Relaxed surfaces of CrC (P-6m2)

Miller indices refer to the conventional cell with roughly a = 2.7 Å, c = 2.6 Å. A slab's termination, or an adsorbate's site, needn't be the most stable one. Unless it was free, the lattice is the bulk crystal's, which may come from another functional.

A (11-21) slab (12 C and 12 Cr atoms), relaxed in RPBE:
24
Lattice="4.7085 0 0 0 5.9217 0 0 0 21.5253" pbc="T T F"
C 1.599 1.196 7.923
Cr 0.012 2.391 7.851
Cr 2.266 5.252 7.867
C 3.065 1.245 8.107
C 0.696 4.154 8.276
Cr 4.639 0.002 8.929
Cr 2.254 2.97 8.994
C 3.071 4.76 9.529
C 0.671 1.829 9.604
Cr 2.266 0.621 10.155
Cr 4.633 3.604 10.161
C 3.039 2.402 10.769
C 0.685 5.392 10.756
Cr 4.621 1.251 11.37
Cr 2.279 4.19 11.364
C 3.025 0.043 11.921
C 0.716 3.034 11.996
Cr 4.608 4.824 12.532
Cr 2.285 1.87 12.596
C 3.051 3.64 13.25
C 0.71 0.627 13.419
C 3.953 0.676 13.602
Cr 4.621 2.542 13.658
Cr 2.366 5.402 13.674

A (11-21) slab with N added as an adsorbate (24 C, 24 Cr and 1 N atoms), relaxed in RPBE with the first 26 atoms held:
49
Lattice="4.7085 5.9217 0 -4.7085 5.9217 0 0 0 21.5253" pbc="T T F"
Cr 0.012 2.391 6.601
Cr -2.442 5.252 6.617
Cr 2.266 5.252 6.617
Cr 0.012 8.313 6.601
C -3.11 7.118 6.673
C 1.599 7.118 6.673
C -1.644 7.167 6.857
C 3.065 7.167 6.857
C 0.696 4.154 7.026
C 0.696 10.075 7.026
Cr 2.254 2.97 7.744
Cr -0.069 5.923 7.679
Cr 4.639 5.923 7.679
Cr 2.254 8.891 7.744
C -1.638 4.76 8.279
C 3.071 4.76 8.279
C 0.671 1.829 8.354
C 0.671 7.75 8.354
Cr -0.075 3.604 8.911
Cr -2.442 6.543 8.905
Cr 2.266 6.543 8.905
Cr -0.075 9.526 8.911
C -1.67 2.402 9.519
C -4.024 5.392 9.506
C 0.685 5.392 9.506
C -1.67 8.324 9.519
Cr -0.098 1.246 10.116
Cr -2.43 4.187 10.113
Cr 2.277 4.193 10.105
Cr -0.088 7.174 10.124
C 0.715 3.002 10.705
C -1.676 5.96 10.673
C 3.016 5.974 10.673
C 0.713 8.966 10.745
Cr -0.064 4.833 11.322
Cr -2.441 7.772 11.325
Cr -0.114 10.767 11.282
Cr 2.286 7.766 11.355
C -1.614 9.549 11.917
C -1.688 3.633 11.97
C 0.679 6.637 12.09
C -4.039 6.579 12.184
C -0.792 6.64 12.324
C 3.917 6.616 12.314
Cr -2.379 5.394 12.402
Cr -0.098 8.492 12.407
Cr -0.006 2.671 12.479
Cr 2.261 5.32 12.45
N 0.895 4.112 13.013

A (11-21) slab with N added as an adsorbate (24 C, 24 Cr and 1 N atoms), relaxed in RPBE with the first 26 atoms held:
49
Lattice="4.7085 5.9217 0 -4.7085 5.9217 0 0 0 21.5253" pbc="T T F"
Cr 0.012 2.391 6.601
Cr -2.442 5.252 6.617
Cr 2.266 5.252 6.617
Cr 0.012 8.313 6.601
C -3.11 7.118 6.673
C 1.599 7.118 6.673
C -1.644 7.167 6.857
C 3.065 7.167 6.857
C 0.696 4.154 7.026
C 0.696 10.075 7.026
Cr 2.254 2.97 7.744
Cr -0.069 5.923 7.679
Cr 4.639 5.923 7.679
Cr 2.254 8.891 7.744
C -1.638 4.76 8.279
C 3.071 4.76 8.279
C 0.671 1.829 8.354
C 0.671 7.75 8.354
Cr -0.075 3.604 8.911
Cr -2.442 6.543 8.905
Cr 2.266 6.543 8.905
Cr -0.075 9.526 8.911
C -1.67 2.402 9.519
C -4.024 5.392 9.506
C 0.685 5.392 9.506
C -1.67 8.324 9.519
Cr -0.086 1.243 10.119
Cr -2.436 4.191 10.112
Cr 2.282 4.197 10.121
Cr -0.091 7.168 10.119
C -1.666 5.951 10.647
C 0.711 3.026 10.733
C 3.028 5.966 10.675
C 0.704 8.947 10.748
Cr -0.083 4.84 11.29
Cr -2.443 7.748 11.334
Cr -0.131 10.726 11.278
Cr 2.284 7.806 11.358
C -1.643 3.666 11.994
C -1.767 9.471 12.048
C -3.993 6.555 12.148
C 0.759 6.565 12.207
C 3.955 6.682 12.294
Cr -0.073 2.572 12.41
Cr -2.292 5.438 12.426
Cr 2.393 5.423 12.44
C -0.693 6.575 12.436
Cr -0.063 8.444 12.433
N -1.006 9.977 13.113

A (11-21) slab (24 C and 24 Cr atoms), relaxed in RPBE with the first 26 atoms held:
48
Lattice="4.7085 5.9217 0 -4.7085 5.9217 0 0 0 21.5253" pbc="T T F"
Cr 0.012 2.391 6.601
Cr -2.442 5.252 6.617
Cr 2.266 5.252 6.617
Cr 0.012 8.313 6.601
C -3.11 7.118 6.673
C 1.599 7.118 6.673
C -1.644 7.167 6.857
C 3.065 7.167 6.857
C 0.696 4.154 7.026
C 0.696 10.075 7.026
Cr 2.254 2.97 7.744
Cr -0.069 5.923 7.679
Cr 4.639 5.923 7.679
Cr 2.254 8.891 7.744
C -1.638 4.76 8.279
C 3.071 4.76 8.279
C 0.671 1.829 8.354
C 0.671 7.75 8.354
Cr -0.075 3.604 8.911
Cr -2.442 6.543 8.905
Cr 2.266 6.543 8.905
Cr -0.075 9.526 8.911
C -1.67 2.402 9.519
C -4.024 5.392 9.506
C 0.685 5.392 9.506
C -1.67 8.324 9.519
Cr -0.087 1.251 10.12
Cr -2.43 4.189 10.114
Cr 2.279 4.189 10.114
Cr -0.088 7.172 10.12
C 0.716 3.034 10.747
C -1.684 5.965 10.671
C 3.025 5.965 10.671
C 0.716 8.956 10.747
Cr -0.101 4.825 11.282
Cr -2.425 7.792 11.347
Cr 2.284 7.792 11.347
Cr -0.101 10.746 11.282
C -1.657 3.64 12
C -1.658 9.561 12
C -3.999 6.549 12.167
C 0.71 6.549 12.168
Cr -0.088 2.542 12.409
Cr -2.343 5.403 12.424
Cr 2.365 5.402 12.423
C -0.757 6.6 12.351
C 3.952 6.6 12.35
Cr -0.088 8.464 12.409
